Relaxed surfaces of Ru2Rh3 (R-3m)

Miller indices refer to the conventional cell with roughly a = 2.7 Å, c = 32.4 Å. A slab's termination, or an adsorbate's site, needn't be the most stable one. Unless it was free, the lattice is the bulk crystal's, which may come from another functional.

A (0001) slab (3 Rh and 2 Ru atoms), relaxed in RPBE with the first atom held:
5
Lattice="2.7342 0 0 -1.3671 2.3679 0 0 0 23.128" pbc="T T F"
Ru 0 0 11.486
Rh 0 0 7.229
Ru 1.367 0.789 9.394
Rh 1.367 0.789 13.653
Rh 0 0 15.87

A (0001) slab with N added as an adsorbate (1 N, 12 Rh and 8 Ru atoms), relaxed in RPBE with the first 12 atoms held:
21
Lattice="5.4683 0 0 -2.7342 4.7357 0 0 0 23.128" pbc="T T F"
Rh 0 0 5.979
Rh 2.734 0 5.979
Rh -1.367 2.368 5.979
Rh 1.367 2.368 5.979
Ru 1.367 0.789 8.144
Ru 4.101 0.789 8.144
Ru 0 3.157 8.144
Ru 2.734 3.157 8.144
Ru 0 0 10.236
Ru 2.734 0 10.236
Ru -1.367 2.368 10.236
Ru 1.367 2.368 10.236
Rh 1.36 0.793 12.422
Rh 4.109 0.793 12.421
Rh 0 3.149 12.422
Rh 2.734 3.157 12.385
Rh 2.734 0 14.6
Rh 0 0.032 14.729
Rh -1.339 2.352 14.729
Rh 1.339 2.352 14.729
N 2.734 3.157 15.757

A (0001) slab with N added as an adsorbate (1 N, 12 Rh and 8 Ru atoms), relaxed in RPBE with the first 12 atoms held:
21
Lattice="5.4683 0 0 -2.7342 4.7357 0 0 0 23.128" pbc="T T F"
Rh 0 0 5.979
Rh 2.734 0 5.979
Rh -1.367 2.368 5.979
Rh 1.367 2.368 5.979
Ru 1.367 0.789 8.144
Ru 4.101 0.789 8.144
Ru 0 3.157 8.144
Ru 2.734 3.157 8.144
Ru 0 0 10.236
Ru 2.734 0 10.236
Ru -1.367 2.368 10.236
Ru 1.367 2.368 10.236
Rh 1.367 0.788 12.399
Rh 4.101 0.789 12.414
Rh -0.001 3.158 12.399
Rh 2.735 3.158 12.399
Rh 1.367 2.368 14.596
Rh 2.769 0.02 14.748
Rh 5.434 0.02 14.748
Rh 4.101 2.328 14.748
N -1.367 3.946 15.765

A (0001) slab with O added as an adsorbate (1 O, 12 Rh and 8 Ru atoms), relaxed in RPBE with the first 12 atoms held:
21
Lattice="5.4683 0 0 -2.7342 4.7357 0 0 0 23.128" pbc="T T F"
Rh 0 0 5.979
Rh 2.734 0 5.979
Rh -1.367 2.368 5.979
Rh 1.367 2.368 5.979
Ru 1.367 0.789 8.144
Ru 4.101 0.789 8.144
Ru 0 3.157 8.144
Ru 2.734 3.157 8.144
Ru 0 0 10.236
Ru 2.734 0 10.236
Ru -1.367 2.368 10.236
Ru 1.367 2.368 10.236
Rh 1.367 0.788 12.4
Rh 4.101 0.789 12.417
Rh -0.001 3.158 12.4
Rh 2.735 3.158 12.4
Rh 1.367 2.368 14.611
Rh 2.779 0.026 14.715
Rh 5.424 0.026 14.715
Rh 4.101 2.316 14.715
O -1.367 3.946 15.88

A (0001) slab with O added as an adsorbate (1 O, 12 Rh and 8 Ru atoms), relaxed in RPBE with the first 12 atoms held:
21
Lattice="5.4683 0 0 -2.7342 4.7357 0 0 0 23.128" pbc="T T F"
Rh 0 0 5.979
Rh 2.734 0 5.979
Rh -1.367 2.368 5.979
Rh 1.367 2.368 5.979
Ru 1.367 0.789 8.144
Ru 4.101 0.789 8.144
Ru 0 3.157 8.144
Ru 2.734 3.157 8.144
Ru 0 0 10.236
Ru 2.734 0 10.236
Ru -1.367 2.368 10.236
Ru 1.367 2.368 10.236
Rh 1.373 0.793 12.404
Rh 4.095 0.793 12.404
Rh 0 3.157 12.383
Rh 2.734 3.15 12.404
Rh 0 0 14.587
Rh 2.734 0.051 14.702
Rh 1.411 2.342 14.702
Rh 4.057 2.342 14.702
O 0 3.157 15.863
